Relaxed structures: Hg0.0625Zn0.9375S0.1875Te0.8125/Hg0.5Mg0.5S0.5625Se0.4375 on InP(001)

Each layer is strained to the substrate's lattice, and an alloy is one quasirandom cell.

Bulk Hg0.0625Zn0.9375S0.1875Te0.8125, strained in its (001) plane (Hg0.0625Zn0.9375S0.1875Te0.8125), relaxed in r2SCAN+rVV10:
{"group": "Pm", "cell": {"a": 8.323, "b": 8.323, "c": 12.159, "beta": 90.0}, "sites": [["Hg", "1a", 0.0137, 0, 0.068], ["S", "1a", 0.2625, 0, 0.1962], ["S", "1b", 0.2509, 0.5, 0.6851], ["S", "1b", 0.2522, 0.5, 0.1884], ["Te", "1a", 0.2505, 0, 0.6887], ["Te", "1a", 0.7362, 0, 0.1954], ["Te", "1a", 0.75, 0, 0.6876], ["Te", "1b", 0.748, 0.5, 0.684], ["Te", "1b", 0.7521, 0.5, 0.1859], ["Te", "2c", 0.0081, 0.2662, 0.9326], ["Te", "2c", 0.0109, 0.2537, 0.4337], ["Te", "2c", 0.4904, 0.2521, 0.9416], ["Te", "2c", 0.4906, 0.2552, 0.4359], ["Zn", "1a", 0.0034, 0, 0.5589], ["Zn", "1a", 0.4755, 0, 0.0715], ["Zn", "1a", 0.4971, 0, 0.559], ["Zn", "1b", 0.0213, 0.5, 0.5692], ["Zn", "1b", 0.0236, 0.5, 0.0747], ["Zn", "1b", 0.4777, 0.5, 0.5698], ["Zn", "1b", 0.4815, 0.5, 0.0733], ["Zn", "2c", 0.2532, 0.2513, 0.2933], ["Zn", "2c", 0.2535, 0.2712, 0.8], ["Zn", "2c", 0.746, 0.253, 0.8165], ["Zn", "2c", 0.7493, 0.256, 0.3183]]}

A superlattice of the two layers (16 Hg, 10 Mg, 18 S, 11 Se, 19 Te and 22 Zn atoms), relaxed in r2SCAN:
96
Lattice="8.3226 0 0 0 8.3226 0 0 0 35.9306" pbc="T T T"
Zn 4.004 0.083 0.881
Zn 3.971 4.118 0.852
Zn 0.197 4.184 0.853
Hg 0.041 8.297 0.922
Te 6.245 4.168 2.2
S 2.083 4.17 2.267
S 2.19 0.025 2.361
Te 6.094 0.007 2.443
Zn 2.101 2.105 3.543
Zn 2.111 6.253 3.528
Zn 6.243 2.183 3.86
Zn 6.216 6.149 3.858
Te 0.086 6.224 5.231
Te 0.093 2.132 5.253
Te 4.081 2.15 5.275
Te 4.068 6.209 5.283
Zn 0.021 0.011 6.755
Zn 4.141 0.024 6.762
Zn 0.178 4.188 6.886
Zn 3.971 4.178 6.912
Te 2.08 0.009 8.332
Te 6.244 0.002 8.328
S 2.082 4.174 8.294
Te 6.228 4.166 8.282
Zn 2.105 2.267 9.679
Zn 2.106 6.077 9.686
Zn 6.211 2.108 9.892
Zn 6.211 6.217 9.895
Te 0.071 2.232 11.301
Te 0.07 6.085 11.305
Te 4.076 2.094 11.394
Te 4.079 6.208 11.4
Hg 0.159 8.321 12.906
Zn 4.012 4.145 13.008
Zn 3.951 8.311 12.961
Zn 0.193 4.154 13.063
Te 6.247 4.137 14.403
S 2.117 4.151 14.426
Te 6.14 8.307 14.41
S 2.197 8.313 14.497
Zn 2.133 2.082 15.7
Zn 2.129 6.22 15.702
Zn 6.209 6.22 15.945
Zn 6.21 2.056 15.962
Te 0.07 2.061 17.33
Te 0.062 6.205 17.327
Te 4.101 1.992 17.432
Te 4.106 6.336 17.423
Hg 4.136 4.171 19.126
Hg 8.301 4.125 19.188
Hg 0.064 8.292 19.159
Mg 4.155 0.004 19.334
S 6.229 8.319 20.597
S 6.215 4.147 20.678
S 2.153 8.251 20.696
Se 2.076 4.16 20.811
Hg 6.211 2.058 22.14
Hg 6.199 6.244 22.154
Mg 2.091 6.315 22.154
Hg 2.123 1.952 22.291
Se 4.073 6.26 23.74
Se 0.057 6.381 23.665
S 4.206 2.015 23.787
Se 8.286 1.998 23.79
Mg 4.15 4.076 25.062
Mg 4.147 0.04 25.214
Hg 0.084 4.242 25.214
Mg 0.014 8.3 25.341
S 6.209 8.229 26.533
S 2.113 0.018 26.629
Se 6.152 4.221 26.631
Se 2.236 4.139 26.754
Hg 6.24 1.989 28.039
Mg 2.101 1.975 28.119
Mg 2.191 6.345 28.055
Mg 6.162 6.336 28.052
Se 0.003 6.283 29.383
S 4.114 1.946 29.511
S 0.052 2.015 29.458
S 4.188 6.418 29.461
Hg 4.203 4.19 30.714
Hg 8.242 4.109 30.916
Mg 4.208 0.012 30.996
Hg 8.275 0.015 31.08
S 6.167 4.149 32.388
Se 2.131 4.226 32.375
S 2.189 8.271 32.376
S 6.153 0.025 32.476
Hg 2.182 2.034 33.829
Mg 2.126 6.323 33.798
Hg 6.151 6.202 33.947
Hg 6.117 2.138 33.981
Se 0.106 6.137 35.312
Se 0.048 2.185 35.383
Se 4.011 6.275 35.507
S 4.081 2.088 35.567
